Tetragonal ScKTe2 from first principles

This crystal was derived from ScAgTe2 (P-421m; itself a constructed crystal) by replacing Ag by K.

Structure relaxed by HSE06 in our DFT code. Also run on that structure: G0W0@r2SCAN (VASP). Relaxed separately: r2SCAN (our DFT code).

Computing times, on virtual CPUs of a shared AMD EPYC server
Method | k-points | One run
HSE06 (our DFT code) | 4×4×6 | 54 s on 4 CPUs
r2SCAN (our DFT code) | 4×4×6 | 49 s on 1 CPU
rSCAN (GPAW) | 4×4×6 | not given
MS-B86bl (VASP) | 4×4×6 | not given
DD-r2SCANH (VASP) | 2×2×3 | not given
G0W0@r2SCAN (VASP) | 2×2×4 | not given
evGW@r2SCAN (VASP) | 2×2×3 | not given
One run is the wall time to compute the 8-atom cell from scratch, at fixed geometry with those k-points, plus any analysis of its bands, orbitals and charges, which differs between methods. One run of DD-r2SCANH (VASP) leaves out the run for its permittivity.

The cell's proportions changed by 37% as it relaxed. A machine-learned potential finds that this structure, once disturbed, distorts and gains at least 106 meV per atom. The G0W0@r2SCAN gap is rough, as its basis and k-mesh aren't fully converged. Spin-orbit coupling is left out of the properties listed below, though the crystal holds Te.

{"space_group": "P-421m (No. 113)", "abc_angstrom": [8.275, 8.275, 4.061], "angles": [90, 90, 90], "sites": [["Sc", "2c", 0.5, 0, 0.1978], ["K", "2a", 0, 0, 0], ["Te", "4e", 0.1722, 0.6722, 0.316]]}

Band gap (eV): HSE06 gives 1.48, G0W0@r2SCAN gives 1.95, r2SCAN gives 1.06
Formation energy (eV/atom): HSE06 gives −1.199, r2SCAN gives −1.231
Volume per atom (Å³): HSE06 gives 34.76, r2SCAN gives 34.45
Harmonic-mean electron mass (m_e): r2SCAN gives 0.590
Harmonic-mean hole mass (m_e): r2SCAN gives 0.50

evGW@r2SCAN tends to overestimate gaps. The self-consistent evGW@r2SCAN in the program VASP gives a band gap of 2.51 eV. Local-orbital LDA in the program SIESTA disagrees on the volume per atom, giving 30.59 Å³.

At 0 K, HSE06 finds it unstable, with imaginary vibration at the zone centre (down to 90i cm⁻¹).